Relaxed structures: P42/mnm GeO2(100) on Pm-3m BaZrO3(100)

4 cells of GeO2(100) on 3 of BaZrO3(100), with [001] along [011]; the film is strained by +3.2% and +1.1% in the plane and −2.2% along its normal. The learned potential PET-MAD placed the film on the substrate, for up to three pairs of terminations. DFT then relaxed up to 6 Å on each side of the interface, with the rest of the substrate held and the rest of the film rigid, and the same atoms of each slab alone.

The interface (15 Ba, 32 Ge, 109 O and 15 Zr atoms), relaxed in r2SCAN+rVV10:
171
Lattice="4.1947 4.1947 0 -8.3894 4.1947 0 0 0 51.2" pbc="T T F"
O -2.106 2.092 6.571
O 2.089 2.092 6.571
O -2.106 6.287 6.571
Ba -8.383 4.197 6.721
Ba -4.188 4.197 6.721
Ba 0.007 4.197 6.721
Zr -2.097 2.097 8.612
O -0.001 2.091 8.638
O -6.294 4.192 8.638
O -2.099 4.192 8.638
O 2.095 4.192 8.638
Zr -6.291 6.291 8.612
O -4.196 6.285 8.638
Zr -2.097 6.291 8.612
O -0.001 6.285 8.638
O -2.098 2.096 10.763
O 2.097 2.096 10.763
Ba -4.194 4.194 10.785
Ba 0 4.194 10.785
Ba 4.195 4.194 10.785
O -2.098 6.29 10.763
O -4.195 2.097 12.852
Zr -2.097 2.097 12.852
O 0 2.097 12.852
Zr 2.097 2.097 12.852
O -6.292 4.195 12.852
O -2.097 4.195 12.852
O 2.097 4.195 12.852
O -4.195 6.292 12.852
Zr -2.097 6.292 12.852
Ba 0 0 14.95
O -2.097 2.097 14.95
O 2.097 2.097 14.95
Ba -4.195 4.195 14.95
Ba 0 4.195 14.95
O -2.097 6.292 14.95
O -4.195 2.097 17.047
Zr -2.097 2.097 17.047
O 0 2.097 17.047
Zr 2.097 2.097 17.047
O -6.292 4.195 17.047
O -2.097 4.195 17.047
O 2.097 4.195 17.047
O -4.195 6.292 17.047
Zr -2.097 6.292 17.047
Ba 0 0 19.144
O -2.097 2.097 19.144
O 2.097 2.097 19.144
Ba -4.195 4.195 19.144
Ba 0 4.195 19.144
O -2.097 6.292 19.144
O -4.18 2.092 21.241
Zr -2.085 2.086 21.232
O -0.002 2.11 21.154
O -2.091 4.18 21.241
O 2.086 4.197 21.154
Zr -2.104 6.299 21.215
Zr 2.065 2.13 21.259
O -6.307 4.222 21.264
O -4.221 6.308 21.264
O -2.07 6.266 23.233
Ba -4.227 4.228 23.292
Ba -0.041 4.236 23.322
Ba -4.181 8.377 23.328
O -1.882 1.884 23.384
O 1.856 2.34 23.476
O -6.3 4.205 24.982
O -4.203 6.303 24.982
O -4.198 2.118 25.138
O -2.116 4.199 25.138
Zr -2.143 6.338 25.244
Zr -2.232 2.232 25.405
Zr -6.199 6.201 25.53
O 0.121 2.003 26.223
O 2.197 4.081 26.221
O -2.828 7.025 27.198
O -5.106 5.11 27.278
O -2.243 2.248 27.444
O -0.146 4.348 27.448
Ge -0.448 2.619 27.947
Ge 1.582 4.648 27.946
Ge -5.694 3.62 28.297
Ge -3.614 5.696 28.3
O -0.812 0.816 28.788
O 1.327 2.875 28.79
O -3.946 3.947 28.946
O -1.875 6.078 29.049
O -6.672 4.558 29.443
O -4.552 6.675 29.446
O -1.358 3.445 29.53
O 0.745 5.557 29.522
Ge -2.998 2.998 30.318
Ge -0.906 5.102 30.304
Ge -6.255 6.258 30.271
Ge -4.173 8.373 30.252
O 0.503 1.6 31.101
O 2.601 3.694 31.102
O -4.701 2.623 31.154
O -2.618 4.697 31.157
O -2.07 2.075 31.637
O 0.014 4.184 31.639
O -5.262 5.264 31.571
O -3.166 7.366 31.578
Ge -0.442 2.542 32.446
Ge -5.685 3.59 32.446
Ge 1.655 4.639 32.446
Ge -3.588 5.688 32.446
O -0.903 0.909 33.318
O 1.195 3.007 33.318
O -4.049 4.056 33.318
O -1.951 6.153 33.318
O -1.427 3.532 33.728
O -6.67 4.581 33.728
O 0.671 5.63 33.728
O -4.573 6.678 33.728
Ge -3.064 3.065 34.599
Ge -0.967 5.162 34.599
Ge -6.21 6.211 34.599
Ge -4.113 8.309 34.599
O 0.542 1.553 35.47
O -4.701 2.602 35.47
O 2.64 3.651 35.47
O -2.604 4.699 35.47
O -2.08 2.079 35.881
O 0.018 4.176 35.881
O -5.226 5.225 35.881
O -3.128 7.322 35.881
Ge -0.442 2.542 36.751
Ge -5.685 3.59 36.751
Ge 1.655 4.639 36.751
Ge -3.588 5.688 36.751
O -0.903 0.909 37.622
O 1.195 3.007 37.622
O -4.049 4.056 37.622
O -1.951 6.153 37.622
O -1.427 3.532 38.032
O -6.67 4.581 38.032
O 0.671 5.63 38.032
O -4.573 6.678 38.032
Ge -3.064 3.065 38.903
Ge -0.967 5.162 38.903
Ge -6.21 6.211 38.903
Ge -4.113 8.309 38.903
O 0.538 1.562 39.766
O -4.706 2.611 39.766
O 2.635 3.659 39.766
O -2.608 4.708 39.766
O -2.085 2.089 40.198
O 0.013 4.186 40.198
O -5.231 5.235 40.198
O -3.133 7.332 40.198
Ge -0.442 2.542 41.053
Ge -5.685 3.591 41.053
Ge 1.655 4.639 41.053
Ge -3.588 5.688 41.053
O -0.861 0.863 41.886
O 1.236 2.96 41.886
O -4.007 4.009 41.886
O -1.91 6.106 41.886
O -1.317 3.42 42.426
O -6.56 4.468 42.426
O 0.78 5.517 42.426
O -4.463 6.566 42.426
Ge -3.13 3.126 43.22
Ge -1.033 5.223 43.22
Ge -6.276 6.272 43.22
Ge -4.179 8.369 43.22
O 0.714 1.379 44.182
O -4.53 2.428 44.182
O 2.811 3.476 44.182
O -2.432 4.525 44.182

The strained slab of P42/mnm GeO2(100) alone (32 Ge and 64 O atoms), relaxed in r2SCAN+rVV10:
96
Lattice="4.1947 4.1947 0 -8.3894 4.1947 0 0 0 30.24" pbc="T T F"
O -2.136 2.148 6.613
O -0.039 4.246 6.613
O -5.287 5.289 6.613
O -3.19 7.387 6.613
Ge -0.737 2.846 7.575
Ge -5.984 3.89 7.576
Ge 1.361 4.943 7.576
Ge -3.887 5.987 7.575
O -1.023 1.038 8.369
O 1.073 3.137 8.369
O -4.169 4.186 8.369
O -2.072 6.283 8.369
O -1.616 3.727 8.908
O -6.86 4.774 8.909
O 0.483 5.824 8.91
O -4.763 6.872 8.909
Ge -0.149 0.161 9.742
Ge 1.948 2.259 9.742
Ge -3.293 3.309 9.742
Ge -1.196 5.405 9.742
O 0.306 1.806 10.597
O -4.936 2.855 10.597
O 2.404 3.903 10.598
O -2.838 4.952 10.598
O -2.313 2.328 11.03
O -0.216 4.425 11.03
O -5.46 5.474 11.03
O -3.362 7.57 11.029
Ge -0.673 2.782 11.891
Ge -5.916 3.831 11.891
Ge 1.425 4.88 11.891
Ge -3.819 5.928 11.891
O -1.133 1.15 12.763
O 0.964 3.248 12.763
O -4.279 4.296 12.763
O -2.182 6.394 12.763
O -1.657 3.773 13.173
O -6.901 4.822 13.173
O 0.44 5.87 13.173
O -4.804 6.919 13.173
Ge -0.149 0.16 14.044
Ge 1.948 2.257 14.044
Ge -3.295 3.306 14.044
Ge -1.198 5.403 14.044
O 0.311 1.794 14.915
O -4.932 2.843 14.915
O 2.409 3.891 14.915
O -2.835 4.94 14.915
O -2.311 2.32 15.326
O -0.213 4.417 15.326
O -5.457 5.466 15.326
O -3.359 7.563 15.326
Ge -0.673 2.782 16.196
Ge -5.916 3.831 16.196
Ge 1.425 4.88 16.196
Ge -3.819 5.928 16.196
O -1.133 1.15 17.067
O 0.964 3.248 17.067
O -4.279 4.296 17.067
O -2.182 6.394 17.067
O -1.657 3.773 17.477
O -6.901 4.822 17.477
O 0.44 5.87 17.477
O -4.804 6.919 17.477
Ge -0.149 0.16 18.348
Ge 1.948 2.257 18.348
Ge -3.295 3.306 18.348
Ge -1.198 5.403 18.348
O 0.307 1.803 19.211
O -4.936 2.851 19.211
O 2.404 3.9 19.211
O -2.839 4.949 19.211
O -2.316 2.33 19.643
O -0.218 4.427 19.643
O -5.462 5.476 19.643
O -3.364 7.573 19.643
Ge -0.673 2.783 20.498
Ge -5.916 3.832 20.498
Ge 1.424 4.88 20.498
Ge -3.819 5.929 20.498
O -1.092 1.104 21.331
O 1.005 3.201 21.331
O -4.238 4.25 21.331
O -2.141 6.347 21.331
O -1.548 3.66 21.871
O -6.791 4.709 21.871
O 0.549 5.758 21.871
O -4.694 6.806 21.871
Ge -0.215 0.22 22.665
Ge 1.882 2.318 22.665
Ge -3.361 3.366 22.665
Ge -1.264 5.464 22.665
O 0.483 1.62 23.627
O -4.761 2.668 23.627
O 2.58 3.717 23.627
O -2.663 4.766 23.627

The interface (15 Ba, 32 Ge, 109 O and 15 Zr atoms), relaxed in r2SCAN+rVV10:
171
Lattice="4.1947 4.1947 0 -8.3894 4.1947 0 0 0 51.84" pbc="T T F"
Zr -2.099 2.093 6.733
O 0.002 2.095 6.706
O -6.289 4.192 6.707
O -2.094 4.192 6.707
O 2.101 4.192 6.707
Zr -6.294 6.288 6.733
O -4.192 6.289 6.706
Zr -2.099 6.288 6.733
O 0.002 6.289 6.706
Ba -4.197 4.192 8.641
Ba -0.002 4.192 8.641
Ba 4.193 4.192 8.641
O -2.095 2.096 8.716
O -6.29 6.29 8.716
O -2.095 6.29 8.716
Zr -2.1 2.096 10.836
O 0.001 2.094 10.827
Zr 2.095 2.096 10.836
O -6.289 4.194 10.828
O -2.094 4.194 10.828
O 2.1 4.194 10.828
O -4.193 6.289 10.827
Zr -2.1 6.291 10.836
O 0.001 6.289 10.827
Ba 0 0 12.911
O -2.097 2.097 12.911
O 2.097 2.097 12.911
Ba -4.195 4.195 12.911
Ba 0 4.195 12.911
O -2.097 6.292 12.911
O -4.195 2.097 15.008
Zr -2.097 2.097 15.008
O 0 2.097 15.008
Zr 2.097 2.097 15.008
O -6.292 4.195 15.008
O -2.097 4.195 15.008
O 2.097 4.195 15.008
O -4.195 6.292 15.008
Zr -2.097 6.292 15.008
Ba 0 0 17.106
O -2.097 2.097 17.106
O 2.097 2.097 17.106
Ba -4.195 4.195 17.106
Ba 0 4.195 17.106
O -2.097 6.292 17.106
O -4.195 2.097 19.203
Zr -2.097 2.097 19.203
O 0 2.097 19.203
Zr 2.097 2.097 19.203
O -6.292 4.195 19.203
O -2.097 4.195 19.203
O 2.097 4.195 19.203
O -4.195 6.292 19.203
Zr -2.097 6.292 19.203
Ba -0.001 0.002 21.29
O -2.101 2.098 21.309
O 2.075 2.126 21.281
Ba -4.191 4.192 21.294
Ba -0.001 4.193 21.295
O -2.06 6.263 21.282
O -6.283 4.195 23.302
O -4.191 6.299 23.299
O 0.008 2.11 23.43
O -2.086 4.198 23.45
O 2.085 4.191 23.45
Zr -6.277 6.278 23.431
Zr -2.109 6.304 23.438
Zr -2.099 2.094 23.473
O 0 6.282 23.471
Ba -0.005 0.003 25.39
Ba -4.19 4.184 25.442
Ba -0.029 4.178 25.377
O -2.042 2.117 25.507
O -6.163 6.168 25.45
O -2.215 6.409 25.454
O -4.362 2.347 27.941
O -2.265 4.43 27.936
O 0.794 1.29 27.98
O 2.958 3.449 27.979
Ge -2.939 3.014 28.933
Ge -0.897 5.167 28.94
Ge -6.158 6.21 28.882
Ge -4.024 8.274 29.011
O -1.17 3.346 29.724
O -6.418 4.392 29.715
O 0.919 5.436 29.722
O -4.324 6.486 29.717
O 1.378 2.884 30.245
O -3.856 3.929 30.239
O -0.725 0.79 30.292
O -1.77 6.038 30.255
Ge -0.295 2.466 31.11
Ge -5.533 3.518 31.099
Ge 1.796 4.559 31.111
Ge -3.445 5.605 31.099
O -5.085 5.156 31.948
O -2.995 7.261 31.94
O -1.945 2.016 31.955
O 0.154 4.109 31.951
O 0.686 1.487 32.386
O -4.561 2.534 32.383
O 2.778 3.578 32.386
O -2.459 4.629 32.379
Ge -2.918 2.988 33.25
Ge -0.821 5.085 33.25
Ge -6.064 6.134 33.25
Ge -3.967 8.231 33.25
O -1.282 3.453 34.122
O -6.525 4.502 34.122
O 0.816 5.551 34.122
O -4.428 6.599 34.122
O -0.757 0.832 34.532
O 1.34 2.93 34.532
O -3.903 3.978 34.532
O -1.806 6.076 34.532
Ge -0.298 2.463 35.403
Ge -5.541 3.511 35.403
Ge 1.8 4.56 35.403
Ge -3.444 5.609 35.403
O -1.934 2 36.274
O 0.163 4.097 36.274
O -5.08 5.146 36.274
O -2.983 7.243 36.274
O 0.687 1.477 36.685
O -4.556 2.525 36.685
O 2.784 3.574 36.685
O -2.459 4.623 36.685
Ge -2.918 2.988 37.555
Ge -0.821 5.085 37.555
Ge -6.064 6.134 37.555
Ge -3.967 8.231 37.555
O -1.282 3.453 38.426
O -6.525 4.502 38.426
O 0.816 5.551 38.426
O -4.428 6.599 38.426
O -0.757 0.832 38.836
O 1.34 2.93 38.836
O -3.903 3.978 38.836
O -1.806 6.076 38.836
Ge -0.298 2.463 39.708
Ge -5.541 3.511 39.708
Ge 1.8 4.56 39.708
Ge -3.444 5.609 39.708
O -1.939 2.008 40.57
O 0.159 4.106 40.57
O -5.085 5.154 40.57
O -2.987 7.252 40.57
O 0.682 1.487 41.002
O -4.561 2.535 41.002
O 2.78 3.584 41.002
O -2.464 4.633 41.002
Ge -2.919 2.988 41.857
Ge -0.821 5.086 41.857
Ge -6.065 6.134 41.857
Ge -3.967 8.232 41.857
O -1.24 3.407 42.691
O -6.484 4.455 42.691
O 0.857 5.504 42.691
O -4.386 6.553 42.691
O -0.647 0.72 43.23
O 1.45 2.817 43.23
O -3.794 3.866 43.23
O -1.696 5.963 43.23
Ge -0.363 2.523 44.024
Ge -5.607 3.572 44.024
Ge 1.734 4.621 44.024
Ge -3.509 5.669 44.024
O -1.763 1.825 44.987
O 0.335 3.923 44.987
O -4.909 4.971 44.987
O -2.812 7.069 44.987
